Relaxed surfaces of TiTaAl6 (P4/mmm)

Miller indices refer to the conventional cell with roughly a = 3.8 Å, c = 8.6 Å. A slab's termination, or an adsorbate's site, needn't be the most stable one. Unless it was free, the lattice is the bulk crystal's, which may come from another functional.

A (112) slab (24 Al, 4 Ta and 4 Ti atoms), relaxed in r2SCAN:
32
Lattice="5.4091 0 0 0 10.1236 0 0 0 21.7663" pbc="T T F"
Al 0 3.666 7.23
Al 0 8.809 7.326
Al 1.398 1.128 7.441
Al 4.011 1.128 7.441
Al 1.406 6.132 7.449
Al 4.003 6.132 7.449
Ta 2.705 3.586 7.573
Ti 2.705 8.632 7.553
Ta 0 2.179 9.686
Al 1.351 4.68 9.731
Al 4.058 4.68 9.731
Ti 0 7.247 9.651
Al 1.353 9.757 9.723
Al 4.056 9.757 9.723
Al 2.705 2.135 9.789
Al 2.705 7.178 9.79
Al 0 0.764 11.977
Al 1.351 3.265 12.043
Al 4.058 3.265 12.043
Al 0 5.843 11.976
Al 1.353 8.342 12.035
Al 4.056 8.342 12.035
Ta 2.705 0.72 12.08
Ti 2.705 5.775 12.115
Ti 0 4.39 14.213
Ta 0 9.436 14.193
Al 1.307 1.771 14.326
Al 4.103 1.771 14.326
Al 1.298 6.89 14.318
Al 4.111 6.89 14.318
Al 2.705 4.213 14.441
Al 2.705 9.356 14.537

A (112) slab with H added as an adsorbate (48 Al, 1 H, 8 Ta and 8 Ti atoms), relaxed in r2SCAN with the first 32 atoms held:
65
Lattice="-10.8182 0 0 -5.4091 -10.1236 0 0 0 21.7663" pbc="T T F"
Al -10.818 -6.458 5.98
Al -5.409 -6.458 5.98
Al -10.818 -1.315 6.076
Al -5.409 -1.315 6.076
Al -14.829 -8.996 6.191
Al -12.216 -8.996 6.191
Al -9.42 -8.996 6.191
Al -6.807 -8.996 6.191
Al -12.224 -3.992 6.199
Al -9.412 -3.992 6.199
Al -6.815 -3.992 6.199
Al -4.003 -3.992 6.199
Ta -13.523 -6.538 6.323
Ta -8.114 -6.538 6.323
Ti -8.114 -1.491 6.303
Ti -2.705 -1.491 6.303
Ta -10.818 -7.945 8.436
Ta -5.409 -7.945 8.436
Ti -10.818 -2.877 8.401
Ti -5.409 -2.877 8.401
Al -13.523 -7.989 8.539
Al -8.114 -7.989 8.539
Al -12.169 -5.444 8.481
Al -9.467 -5.444 8.481
Al -6.76 -5.444 8.481
Al -4.058 -5.444 8.481
Al -8.114 -2.945 8.54
Al -2.705 -2.945 8.54
Al -9.465 -0.366 8.473
Al -6.763 -0.366 8.473
Al -4.056 -0.366 8.473
Al -1.353 -0.366 8.473
Al -10.814 -9.362 10.727
Al -5.411 -9.362 10.726
Al -10.824 -4.283 10.731
Al -5.413 -4.294 10.733
Ta -13.524 -9.411 10.825
Ta -8.112 -9.399 10.827
Al -12.167 -6.866 10.789
Al -9.461 -6.856 10.797
Al -6.751 -6.85 10.797
Al -4.051 -6.863 10.797
Al -9.47 -1.786 10.782
Al -6.764 -1.787 10.78
Al -4.059 -1.769 10.768
Al -1.361 -1.786 10.784
Ti -2.713 -4.35 10.863
Ti -8.118 -4.347 10.865
Ta -10.824 -0.689 12.942
Ta -5.413 -0.69 12.939
Ti -10.83 -5.741 12.973
Ti -5.367 -5.719 13.006
Al -4.122 -3.217 13.043
Al -14.919 -8.37 13.071
Al -12.129 -8.363 13.078
Al -9.513 -8.354 13.078
Al -6.714 -8.361 13.084
Al -12.14 -3.239 13.065
Al -9.535 -3.233 13.067
Al -6.724 -3.216 13.062
Al -13.528 -5.943 13.187
Al -8.109 -5.924 13.172
Al -8.119 -0.767 13.286
Al -2.707 -0.756 13.298
H -4.064 -4.961 14.098

A (112) slab with H added as an adsorbate (48 Al, 1 H, 8 Ta and 8 Ti atoms), relaxed in r2SCAN with the first 32 atoms held:
65
Lattice="-10.8182 0 0 -5.4091 -10.1236 0 0 0 21.7663" pbc="T T F"
Al -10.818 -6.458 5.98
Al -5.409 -6.458 5.98
Al -10.818 -1.315 6.076
Al -5.409 -1.315 6.076
Al -14.829 -8.996 6.191
Al -12.216 -8.996 6.191
Al -9.42 -8.996 6.191
Al -6.807 -8.996 6.191
Al -12.224 -3.992 6.199
Al -9.412 -3.992 6.199
Al -6.815 -3.992 6.199
Al -4.003 -3.992 6.199
Ta -13.523 -6.538 6.323
Ta -8.114 -6.538 6.323
Ti -8.114 -1.491 6.303
Ti -2.705 -1.491 6.303
Ta -10.818 -7.945 8.436
Ta -5.409 -7.945 8.436
Ti -10.818 -2.877 8.401
Ti -5.409 -2.877 8.401
Al -13.523 -7.989 8.539
Al -8.114 -7.989 8.539
Al -12.169 -5.444 8.481
Al -9.467 -5.444 8.481
Al -6.76 -5.444 8.481
Al -4.058 -5.444 8.481
Al -8.114 -2.945 8.54
Al -2.705 -2.945 8.54
Al -9.465 -0.366 8.473
Al -6.763 -0.366 8.473
Al -4.056 -0.366 8.473
Al -1.353 -0.366 8.473
Al -10.823 -9.375 10.72
Al -5.41 -9.362 10.731
Al -10.806 -4.282 10.722
Al -5.401 -4.287 10.725
Ta -13.516 -9.406 10.84
Al -12.163 -6.862 10.794
Al -6.76 -6.859 10.802
Al -4.053 -6.858 10.795
Al -9.464 -6.837 10.764
Ti -2.693 -4.354 10.85
Al -9.46 -1.786 10.786
Al -6.764 -1.797 10.779
Al -4.053 -1.793 10.781
Al -1.344 -1.794 10.779
Ta -8.129 -9.41 10.86
Ti -8.105 -4.34 10.854
Ta -10.808 -0.692 12.945
Al -9.522 -8.264 13.012
Ti -10.809 -5.733 12.954
Ti -5.405 -5.735 12.97
Ta -5.363 -0.659 12.973
Al -14.92 -8.347 13.079
Al -12.129 -8.332 13.099
Al -6.72 -8.349 13.081
Al -12.1 -3.259 13.08
Al -4.097 -3.27 13.054
Al -9.503 -3.237 13.067
Al -6.694 -3.232 13.075
Al -13.516 -5.895 13.196
Al -8.103 -5.868 13.21
Al -2.679 -0.862 13.226
Al -8.091 -0.761 13.289
H -4.079 -0.074 14.231
